Relaxed structures: I41/amd Sn(110) on R-3m KPrTe2(0001)

6 cells of Sn(110) on 4 of KPrTe2(0001), with [1-10] along [1-100]; the film is strained by −2.9% and −3.2% in the plane and +2.6% along its normal. The learned potential PET-MAD placed the film on the substrate, for up to three pairs of terminations. DFT then relaxed up to 6 Å on each side of the interface, with the rest of the substrate held and the rest of the film rigid, and the same atoms of each slab alone.

The interface (K12Pr12Sn36Te24), relaxed in r2SCAN+rVV10:
84
Lattice="-6.9392 -4.0064 0 4.6261 -8.0127 0 0 0 50.4" pbc="T T F"
K -0.024 -8.029 6.548
K -2.337 -4.023 6.548
Te -2.334 -9.363 8.488
Te -4.647 -5.356 8.488
Te 0.02 -5.332 8.461
Te -2.293 -1.326 8.461
Pr -2.334 -6.691 10.287
Pr 2.331 -6.671 10.278
Pr -4.647 -2.685 10.287
Pr 0.018 -2.665 10.278
Te 0 -8.013 12.082
Te -2.313 -4.006 12.082
Te 2.313 -4.006 12.082
Te 0 0 12.082
K -2.313 -9.348 14.357
K -4.626 -5.342 14.357
K 0 -5.342 14.357
K -2.313 -1.335 14.357
Te -2.313 -6.677 16.633
Te 2.313 -6.677 16.633
Te -4.626 -2.671 16.633
Te 0 -2.671 16.633
Pr 0 -8.013 18.418
Pr -2.313 -4.006 18.418
Pr 2.313 -4.006 18.418
Pr 0 0 18.418
Te -2.313 -9.348 20.202
Te -4.626 -5.342 20.202
Te 0 -5.342 20.202
Te -2.313 -1.335 20.202
K -2.313 -6.677 22.478
K 2.313 -6.677 22.478
K -4.626 -2.671 22.478
K 0 -2.671 22.478
Te 0 -8.013 24.753
Te -2.313 -4.006 24.753
Te 2.313 -4.006 24.753
Te 0 0 24.753
Pr -4.642 -5.351 26.546
Pr -2.331 -9.359 26.55
Pr 0.015 -5.333 26.565
Pr -2.298 -1.326 26.566
Te -2.341 -6.692 28.321
Te 2.333 -6.666 28.338
Te -4.652 -2.688 28.323
Te 0.026 -2.656 28.332
K -0.015 -8.018 30.328
K -2.298 -4.001 30.327
Sn -0.942 -10.515 33.247
Sn 0.224 -4.523 33.217
Sn -1.317 -1.788 33.241
Sn -2.506 -7.841 33.26
Sn 1.86 -7.115 33.322
Sn -4.08 -5.197 33.305
Sn -3.248 -10.103 35.337
Sn 0.94 -9.451 35.281
Sn -4.875 -7.483 35.282
Sn -0.602 -6.792 35.277
Sn -6.404 -4.787 35.3
Sn -2.147 -4.116 35.259
Sn -1.519 -8.95 37.507
Sn 2.709 -8.301 37.497
Sn -3.068 -6.285 37.483
Sn 1.168 -5.634 37.496
Sn -4.603 -3.618 37.487
Sn -0.371 -2.96 37.488
Sn -2.274 -11.441 39.546
Sn -3.816 -8.77 39.546
Sn 0.424 -8.102 39.546
Sn -5.358 -6.099 39.546
Sn -1.118 -5.431 39.546
Sn -2.66 -2.76 39.546
Sn -0.919 -9.772 41.721
Sn -2.461 -7.101 41.721
Sn 1.78 -6.434 41.721
Sn -4.003 -4.431 41.721
Sn 0.238 -3.763 41.721
Sn -1.304 -1.092 41.721
Sn -3.042 -10.094 43.782
Sn 1.198 -9.426 43.782
Sn -4.584 -7.423 43.782
Sn -0.344 -6.755 43.782
Sn -6.126 -4.752 43.782
Sn -1.886 -4.084 43.782

The strained slab of I41/amd Sn(110) alone (Sn36), relaxed in r2SCAN+rVV10:
36
Lattice="-6.9392 -4.0064 0 4.6261 -8.0127 0 0 0 24" pbc="T T F"
Sn -0.951 -10.577 6.744
Sn -2.495 -7.908 6.742
Sn 1.747 -7.239 6.743
Sn -4.037 -5.235 6.743
Sn 0.203 -4.569 6.742
Sn -1.337 -1.896 6.744
Sn -3.321 -10.193 8.77
Sn 0.921 -9.525 8.771
Sn -4.864 -7.523 8.769
Sn -0.623 -6.856 8.769
Sn -6.404 -4.851 8.771
Sn -2.165 -4.184 8.77
Sn -1.542 -9.04 10.968
Sn 2.699 -8.374 10.969
Sn -3.084 -6.37 10.968
Sn 1.157 -5.703 10.968
Sn -4.626 -3.699 10.969
Sn -0.385 -3.032 10.968
Sn -2.299 -11.513 13.034
Sn -3.841 -8.842 13.034
Sn 0.399 -8.175 13.034
Sn -5.383 -6.171 13.034
Sn -1.143 -5.504 13.034
Sn -2.685 -2.833 13.034
Sn -0.944 -9.845 15.209
Sn -2.486 -7.174 15.209
Sn 1.755 -6.506 15.209
Sn -4.028 -4.503 15.209
Sn 0.213 -3.835 15.209
Sn -1.329 -1.164 15.209
Sn -3.067 -10.166 17.27
Sn 1.173 -9.498 17.27
Sn -4.609 -7.495 17.27
Sn -0.369 -6.827 17.27
Sn -6.151 -4.824 17.27
Sn -1.911 -4.157 17.27
